Relaxed structures: amorphous In31Hf29Ga21Sn19 oxide

A learned potential made each cell by melting and quenching, and DFT then relaxed it at 0 K.

A cell of the glass, with its volume free (Ga8Hf11In12O66Sn7), relaxed in r2SCAN+rVV10:
104
Lattice="10.9933 0 0 0 10.9933 0 0 0 10.9933" pbc="T T T"
In 6.703 5.494 0.044
Hf 3.338 5.236 0.07
O 10.362 6.962 0.163
Hf 8.793 8.264 0.152
Hf 10.077 0.757 0.298
O 9.803 2.887 0.345
In 10.552 4.868 0.364
O 4.446 9.127 0.356
O 10.098 9.757 0.565
Ga 5.773 10.4 0.588
In 0.795 8.259 0.819
O 7.202 9.228 0.911
O 5.743 1.262 0.957
O 2.565 6.814 1.079
O 2.726 1.602 1.309
O 2.16 9.798 1.28
O 8.428 5.242 1.403
O 5.095 5.476 1.35
In 8.247 3.172 1.696
O 0.135 1.129 1.991
O 2.885 4.301 2.001
O 8.417 0.937 2.108
In 3.782 8.289 2.17
O 8.703 7.693 2.259
Ga 1.781 0.285 2.355
O 10.928 5.087 2.409
O 6.414 3.303 2.708
O 5.908 10.356 2.704
O 0.926 7.64 2.893
Sn 6.526 1.242 2.986
Hf 1.785 5.724 2.956
Sn 7.252 8.878 2.974
In 3.625 2.593 3.106
O 5.662 7.608 3.082
Hf 5.5 5.377 3.285
Hf 9.293 5.952 3.256
O 9.388 2.891 3.546
Sn 9.954 0.835 3.615
O 3.608 6.482 3.73
O 0.712 10.369 3.76
O 2.474 1.081 3.932
O 7.436 5.591 3.964
O 3.448 9.161 4.008
O 9.181 9.938 4.043
O 5.108 1.486 4.329
Ga 0.145 8.661 4.25
O 4.401 4.065 4.396
O 9.891 7.365 4.621
O 1.643 4.993 4.788
O 7.865 1.077 4.948
O 6.83 8.949 4.973
Hf 2.376 10.501 5.249
O 9.668 4.988 5.252
Hf 4.833 8.259 5.268
O 10.649 1.522 5.418
O 5.461 6.17 5.437
Hf 9.221 3.086 5.535
Hf 3.387 5.401 5.571
Ga 7.076 5.37 5.818
O 1.088 8.953 5.864
Sn 8.274 10.13 5.864
O 7.28 3.554 5.997
In 6.128 1.803 6.173
O 4.124 9.958 6.176
Ga 9.83 6.618 6.332
O 3.307 7.267 6.452
O 8.974 8.448 6.838
O 6.673 10.729 7.034
O 1.759 0.217 7.069
O 4.387 1.62 7.249
O 8.142 6.024 7.165
O 3.916 4.652 7.342
O 9.358 0.135 7.434
O 0.34 6.518 7.384
O 5.807 7.946 7.445
Sn 0.177 1.248 7.528
O 9.923 2.832 7.521
In 1.548 8.222 7.82
Ga 3.605 3.034 8.039
Sn 7.615 7.732 8.146
In 4.405 10.66 8.088
O 1.727 2.865 8.203
O 6.941 2.138 8.428
In 4.247 6.836 8.355
In 0.891 4.841 8.569
Sn 7.686 0.141 8.712
O 3.505 8.839 8.706
In 8.7 3.155 9.29
O 2.438 6.085 9.305
O 9.964 4.8 9.361
O 8.182 9.274 9.356
O 5.851 0.07 9.695
O 3.124 0.381 9.717
O 0.4 1.137 9.798
O 1.21 8.902 9.815
O 4.077 2.958 9.926
O 4.981 5.732 9.885
O 7.765 6.873 9.956
O 8.477 1.081 10.211
Ga 5.837 2.094 10.205
Hf 2.206 2.019 10.444
Ga 2.867 9.637 10.36
O 7.069 3.472 10.7
O 1.572 4.044 10.688

A cell of the glass, with its volume free (Ga7Hf11In11O63Sn7), relaxed in r2SCAN+rVV10:
99
Lattice="10.8991 0 0 0 10.8991 0 0 0 10.8991" pbc="T T T"
O 10.616 3.124 0.308
Hf 4.626 2.008 0.492
O 8.054 7.393 0.485
O 5.805 3.676 0.699
Ga 6.028 7.618 0.653
O 8.386 1.806 0.799
O 1.138 5.345 0.764
Sn 10.273 1.212 1.24
O 5.938 9.428 1.151
O 1.781 8.474 1.338
O 0.935 0.034 1.545
Hf 7.118 0.044 1.471
In 7.568 3.599 1.644
In 3.65 9.663 1.612
O 9.181 10.321 1.555
O 3.153 2.64 1.757
Hf 2.491 6.586 1.77
O 4.303 7.681 1.94
Hf 10.844 9.057 1.885
O 5.81 1.51 2.084
In 10.853 4.152 2.08
Ga 8.511 6.709 2.148
O 8.982 4.952 2.457
O 3.951 5.343 2.544
O 6.697 6.858 2.474
O 10.177 7.311 2.803
O 0.059 2.174 2.889
O 3.218 10.799 3.217
O 1.394 4.884 3.342
Hf 3.129 3.651 3.367
Sn 1.408 0.595 3.522
O 6.848 10.624 3.506
O 7.862 2.936 3.569
Sn 5.076 6.652 3.652
O 2.112 7.27 3.733
O 0.376 9.632 3.761
In 6.199 1.829 4.179
O 4.878 3.485 4.258
Hf 0.438 6.392 4.514
O 2.34 2.18 4.66
Ga 8.249 4.24 4.814
O 4.902 8.355 4.799
O 6.525 5.775 4.959
O 0.261 0.724 5.24
O 9.265 5.843 5.153
Hf 6.071 9.928 5.175
O 4.878 0.625 5.344
O 3.919 5.927 5.292
O 7.891 8.897 5.612
Ga 0.488 9.751 5.695
In 2.941 7.909 5.767
O 7.582 0.763 5.86
In 0.529 2.678 5.919
O 6.878 3.473 5.942
O 0.776 4.862 5.904
O 0.707 7.778 5.917
O 2.375 10.015 5.951
O 9.412 3.308 6.124
Hf 5.112 4.486 6.102
In 7.738 6.969 6.114
Sn 3.213 0.979 6.343
O 4.085 2.932 6.799
Ga 7.987 2.266 6.898
O 10.201 9.785 7.152
Sn 8.187 10.219 7.191
In 10.182 5.205 7.308
O 6.183 9.888 7.334
O 1.777 1.951 7.426
O 8.458 6.272 7.904
O 3.015 7.619 7.879
O 5.42 5.374 7.968
O 8.842 1.02 8.202
O 3.767 0.488 8.261
Ga 3.226 3.063 8.444
O 7.491 3.117 8.489
O 10.493 3.609 8.67
O 2.662 4.804 8.838
O 8.474 9.253 9.001
O 0.11 6.201 9.106
Sn 4.293 6.675 9.113
O 1.401 9.991 9.079
Sn 10.297 10.16 9.176
In 5.327 10.33 9.232
Ga 2.361 0.594 9.547
O 4.755 2.95 9.536
In 1.505 7.856 9.452
Hf 9.068 2.589 9.699
Hf 6.284 4.288 9.689
In 9.086 7.238 9.654
O 5.267 8.35 9.75
Hf 1.066 4.295 9.935
O 2.162 2.416 9.963
O 10.417 0.932 10.144
O 5.663 6.04 10.522
O 10.603 8.573 10.518
O 6.234 0.741 10.561
O 8.175 4.297 10.557
O 2.933 6.892 10.579
O 3.616 0.129 10.895

A cell of the glass, with its volume free (Ga8Hf10In12O64Sn7), relaxed in r2SCAN+rVV10:
101
Lattice="10.7977 0 0 0 10.7977 0 0 0 10.7977" pbc="T T T"
O 4.486 2.584 0.102
Hf 10.092 6.778 0.306
In 2.929 8.728 0.251
O 6.928 10.03 0.417
O 7.946 1.781 0.604
O 1.762 2.441 0.576
Hf 6.335 6.134 0.617
O 1.052 7.789 0.636
O 1.992 10.631 0.727
In 5.928 1.165 0.884
O 4.645 7.617 0.975
Sn 3.148 3.788 1.309
O 7.124 4.412 1.299
In 9.199 0.004 1.403
Sn 8.959 3.384 1.429
Ga 5.851 8.968 1.545
O 9.549 8.437 1.691
O 4.769 4.95 1.778
O 9.851 5.255 1.77
O 10.286 1.895 1.972
O 6.958 7.594 2.031
Hf 1.346 1.099 2.182
Ga 0.639 8.435 2.376
O 2.111 5.094 2.469
O 5.055 10.235 2.613
O 2.542 8.32 2.664
O 5.975 1.972 2.804
In 3.746 6.492 2.794
O 0.213 10.256 2.826
O 7.865 10.542 2.887
O 2.679 2.628 3.037
Ga 6.445 3.782 3.016
O 8.37 3.682 3.367
Sn 8.362 8.511 3.365
O 2.427 0.09 3.663
O 0.109 7.123 3.652
Hf 9.505 5.366 3.839
Ga 3.688 9.36 3.769
O 4.692 7.744 4.075
Hf 6.365 0.281 4.2
Ga 1.998 4.17 4.151
O 8.114 6.682 4.174
O 5.616 4.63 4.398
O 6.901 9.135 4.625
In 3.513 1.445 4.81
O 9.589 9.349 4.764
O 0.436 4.855 4.95
O 3.086 5.676 4.879
O 0.424 1.598 4.985
Hf 0.578 10.445 5.031
In 1.515 7.013 5.18
O 4.556 10.328 5.17
O 5.523 1.941 5.329
In 6.214 7.416 5.5
O 2.128 8.939 5.492
O 2.826 3.241 5.65
O 8.848 4.689 5.757
O 7.505 0.419 6.009
Hf 4.462 4.522 5.985
O 2.324 0.503 6.374
Ga 8.573 9.67 6.389
O 7.99 7.868 6.709
O 6.065 5.716 6.84
In 1.191 2.19 6.901
O 10.397 10.166 6.877
Sn 10.315 5.266 6.955
O 4.602 8.027 6.972
Sn 3.448 9.701 6.963
Ga 7.553 4.631 7.122
O 0.709 6.847 7.104
Sn 6.305 1.572 7.176
O 5.159 3.236 7.515
O 7.854 2.889 7.689
O 0.877 4.118 7.724
O 4.973 0.01 7.808
O 3.607 5.343 7.784
O 8.739 5.671 8.149
O 8.004 9.77 8.395
O 10.67 1.72 8.489
Ga 4.802 6.862 8.47
O 2.677 2.463 8.681
Hf 8.197 7.636 8.698
O 2.21 9.965 8.74
In 1.88 6.206 8.82
In 0.087 9.976 8.85
O 6.719 1.221 9.198
Hf 4.247 3.825 9.205
O 3.273 7.573 9.334
O 6.185 7.952 9.289
Sn 6.174 10.009 9.293
Hf 8.786 1.772 9.378
O 9.999 8.107 9.407
O 5.482 5.416 9.685
In 0.788 3.432 9.765
In 2.921 0.854 9.927
O 0.261 5.548 9.882
O 9.776 0.185 10.27
O 9.535 3.387 10.286
O 2.738 4.683 10.294
O 8.118 6.583 10.546
O 4.518 10.408 10.523

A cell of the glass, with its volume free (Ga8Hf11In10O63Sn7), relaxed in r2SCAN+rVV10:
99
Lattice="10.8412 0 0 0 10.8412 0 0 0 10.8412" pbc="T T T"
Hf 8.781 6.142 0.126
O 7.199 9.646 0.086
Hf 5.135 9.885 0.055
In 2.363 1.105 0.161
O 6.757 6.48 0.233
Ga 10.813 8.819 0.244
Ga 3.352 4.013 0.354
O 5.215 3.895 0.706
O 7.564 1.794 0.762
In 9.471 2.831 1.004
O 1.136 7.559 1.045
O 4.816 0.865 1.114
O 2.951 5.691 1.203
In 8.355 10.766 1.428
O 2.497 2.794 1.477
O 8.334 4.536 1.564
O 4.338 9.42 1.801
In 6.246 5.166 1.874
O 9.139 6.861 1.942
O 1.884 0.224 2.011
O 10.194 9.344 2.026
O 9.909 1.138 2.143
O 0.085 3.95 2.264
Sn 1.734 6.437 2.644
In 3.872 0.424 3.035
O 5.796 6.868 2.983
Ga 4.564 8.146 2.983
O 7.647 9.627 3.092
Hf 0.332 10.758 3.227
Sn 1.686 3.061 3.266
Hf 9.537 5.128 3.314
Hf 9.142 8.195 3.491
O 0.052 6.755 3.691
O 2.948 7.628 3.662
O 5.903 1.02 3.833
O 6.066 4.432 3.886
O 2.19 4.886 3.99
O 8.577 3.505 4.182
O 3.038 1.93 4.266
O 8.353 6.474 4.303
O 0.449 1.735 4.368
O 4.672 9.501 4.371
Sn 6.813 2.643 4.548
O 2.008 10.157 4.524
Ga 6.474 10.153 4.483
O 10.062 9.624 4.654
Hf 6.429 6.33 4.924
O 10.662 4.398 4.951
O 8.391 1.314 5.212
O 6.96 8.375 5.313
Hf 2.999 8.652 5.521
Hf 9.876 2.674 5.697
In 1.836 0.785 6.038
Hf 1.344 5.185 5.993
O 4.708 7.032 6.034
O 1.686 7.172 5.954
In 9.005 10.537 6.343
O 6.144 2.765 6.425
O 6.508 10.598 6.44
O 7.077 5.473 6.478
O 3.078 4.501 6.819
O 10.686 0.985 6.883
Ga 6.003 8.723 6.876
O 1.797 9.539 7.084
O 3.516 1.393 7.175
O 0.696 3.463 7.204
O 4.258 9.309 7.175
O 8.863 3.426 7.28
Ga 4.033 5.93 7.431
Hf 5.481 1.159 7.545
O 0.047 5.901 7.529
In 0.305 7.961 7.463
O 9.33 8.846 7.497
Sn 7.023 4.181 7.879
In 2.509 2.93 8.327
O 8.53 0.404 8.368
O 2.854 6.952 8.434
O 6.848 8.226 8.46
Sn 10.146 4.345 8.624
O 5.402 5.46 8.597
Hf 2.952 8.972 8.761
O 6.295 2.65 8.858
Ga 10.308 1.019 8.973
O 1.308 1.31 9.217
O 8.256 5.061 9.231
Sn 8.385 9.429 9.259
O 5.608 0.349 9.366
Ga 5.915 6.961 9.548
O 1.039 8.406 9.464
O 2.325 4.481 9.706
O 9.921 2.689 9.812
O 4.587 8.174 9.934
O 3.793 2.412 9.998
In 1.688 6.355 10.226
O 9.32 7.926 10.241
O 3.189 10.236 10.22
O 10.598 5.382 10.337
O 9.99 10.446 10.367
Sn 5.765 2.121 10.716

A cell of the glass, with its volume free (Ga8Hf10In12O64Sn7), relaxed in r2SCAN+rVV10:
101
Lattice="10.988 0 0 0 10.988 0 0 0 10.988" pbc="T T T"
O 4.211 1.897 0.223
O 5.394 9.187 0.434
O 0.26 9.663 0.541
O 7.087 1.863 0.707
O 1.314 2.026 0.732
O 0.999 6.945 0.719
O 3.162 4.738 0.864
O 8.606 4.881 0.867
O 2.918 8.871 0.931
In 7.533 9.137 1.128
In 10.618 0.576 1.243
Ga 7.873 3.376 1.691
O 5.975 3.837 1.674
In 10.093 6.217 1.701
O 0.164 4.449 2.039
O 9.503 2.156 2.115
Hf 2.014 3.571 2.141
Sn 1.287 8.687 2.08
Hf 5.135 1.672 2.169
O 8.998 10.333 2.204
O 4.053 0.099 2.319
Hf 4.437 9.106 2.348
O 5.01 7.041 2.36
O 8.342 7.456 2.43
In 4.47 5.071 2.605
O 3.841 2.953 2.912
O 6.474 9.381 2.871
O 10.926 7.601 3.076
O 0.541 10.496 3.071
O 2.415 5.216 3.425
O 2.702 8.495 3.425
In 8.497 0.992 3.526
O 1.265 2.379 3.642
O 8.121 3.528 3.625
In 6.654 7.01 3.552
O 6.436 1.017 3.657
In 10.313 3.465 3.714
In 9.412 8.807 3.825
O 5.818 5.275 4.454
Sn 0.996 0.689 4.624
O 4.678 9.356 4.564
Hf 6.422 10.206 4.834
O 10.1 1.645 4.868
O 8.579 10.438 5.038
O 10.92 4.798 5.15
Ga 7.414 4.123 5.236
Hf 1.687 5.844 5.178
O 6.978 8.214 5.16
Sn 3.007 8.829 5.431
O 2.604 10.911 5.456
O 8.387 5.674 5.607
O 1.223 7.87 5.62
O 3.549 6.819 5.735
O 9.586 8.208 5.854
O 2.856 4.348 6.011
O 5.901 3.501 6.187
Sn 4.709 5.254 6.267
O 6.102 0.258 6.443
O 8.702 3.325 6.483
O 0.267 0.239 6.614
Sn 7.835 7.279 6.678
Ga 9.858 1.875 6.771
Hf 9.579 9.899 6.985
Hf 9.992 4.908 7.052
Sn 5.545 1.882 7.254
O 0.815 5.913 7.271
O 6.039 6.443 7.298
O 2.69 9.076 7.444
O 3.617 1.848 7.478
Ga 1.24 7.761 7.54
O 0.108 3.1 7.584
In 2.29 0.171 7.683
O 7.875 9.049 7.678
O 8.905 0.679 7.839
In 2.466 3.677 7.944
O 8.966 6.379 8.079
O 4.321 4.693 8.264
O 10.796 8.89 8.319
O 5.16 9.446 8.709
O 6.379 1.976 9.016
O 1.7 1.891 9.07
Ga 5.445 6.101 9.097
O 9.622 4.302 9.235
Ga 6.822 9.032 9.195
O 1.801 7.56 9.392
Hf 0.126 3.05 9.749
O 1.531 4.536 9.75
In 8.051 1.046 9.831
O 6.599 4.774 9.783
O 6.901 7.267 9.783
O 2.691 10.592 9.756
Hf 8.354 5.75 9.97
O 4.054 6.812 10.089
Hf 3.849 8.891 10.058
Sn 0.101 8.208 10.208
O 7.968 10.01 10.296
O 9.973 1.519 10.412
Ga 2.62 1.226 10.602
In 5.624 3.216 10.574
Ga 2.397 5.982 10.634
O 9.462 7.282 10.836

A cell of the glass, with its volume free (Ga7Hf11In11O63Sn7), relaxed in r2SCAN+rVV10:
99
Lattice="10.8611 0 0 0 10.8611 0 0 0 10.8611" pbc="T T T"
Sn 2.472 0.957 0.279
Hf 7.051 2.875 0.274
O 2.751 3.013 0.65
O 6.686 0.855 0.767
O 6.751 7.687 0.944
O 10.049 9.356 0.98
O 2.06 5.372 1.127
O 10.338 6.676 1.142
Ga 10.254 1.856 1.297
O 5.459 3.523 1.327
In 3.677 8.191 1.27
Hf 9.404 4.811 1.374
O 4.463 6.188 1.527
O 3.871 10.649 1.469
O 0.953 0.808 1.585
O 1.675 8.233 1.598
In 8.694 8.042 1.822
Hf 3.654 4.342 2.044
O 7.899 3.262 2.197
Ga 7.618 0.275 2.29
O 10.566 3.324 2.347
Ga 10.82 10.275 2.369
O 9.374 0.692 2.491
O 8.019 6.067 2.545
Hf 1.138 6.444 2.51
Hf 6.013 6.75 2.744
O 4.754 8.328 3.049
O 7.412 9.437 2.962
O 4.037 2.64 3.23
Hf 6.198 2.964 3.229
O 6.29 0.977 3.377
O 10.427 5.557 3.396
In 4.801 10.369 3.41
O 5.359 4.947 3.612
O 2.356 4.973 3.614
O 9.441 8.091 3.984
O 0.414 10.205 4.109
O 1.696 7.381 4.228
Hf 10.72 3.751 4.34
Ga 8.746 6.373 4.352
Ga 2.99 1.972 4.529
O 6.978 7.138 4.656
O 3.401 0.209 4.813
O 1.159 2.094 4.772
Hf 7.504 9.073 5.101
O 9.47 2.386 5.168
O 6.572 3.013 5.195
O 9.067 4.784 5.22
Ga 2.238 5.938 5.319
O 5.662 9.82 5.319
In 0.341 8.439 5.358
Sn 10.543 0.677 5.502
In 5.136 4.547 5.702
O 8.796 10.564 5.709
O 1.018 4.529 5.906
O 3.574 3.042 5.989
O 3.845 6.002 6.272
Sn 8.113 3.467 6.431
O 9.674 7.375 6.473
O 0.681 10.071 6.649
Hf 4.184 10.49 6.628
O 1.58 6.994 6.854
O 6.67 4.808 7
Sn 1.894 2.948 7.164
O 7.415 8.97 7.176
O 0.174 1.749 7.309
O 5.598 0.794 7.438
O 2.721 0.957 7.533
In 10.788 5.823 7.548
O 3.77 8.849 7.56
In 7.602 0.14 7.875
O 8.324 2.053 7.858
O 9.074 4.577 8.004
Sn 3.401 6.974 8.022
Hf 9.133 8.402 8.133
O 0.773 4.118 8.415
Sn 0.871 0.112 8.463
In 4.674 2.301 8.509
O 3.165 3.661 8.638
O 9.717 10.252 8.682
In 7.133 5.268 8.933
O 5.28 6.598 8.901
O 10.654 7.417 9.004
In 9.951 2.92 9.099
O 7.95 7.238 9.281
O 6.231 3.311 9.379
O 2.375 6.331 9.594
O 6.715 10.017 9.622
O 1.033 1.714 9.802
Sn 6.234 8.077 9.874
O 4.15 1.001 10.027
O 1.688 9.982 10.02
Hf 1.839 4.385 10.207
O 4.533 8.937 10.463
O 10.734 4.258 10.743
In 0.603 8.211 10.661
O 9.042 2.099 10.799
O 7.964 4.721 10.819
Ga 5.308 10.681 10.824
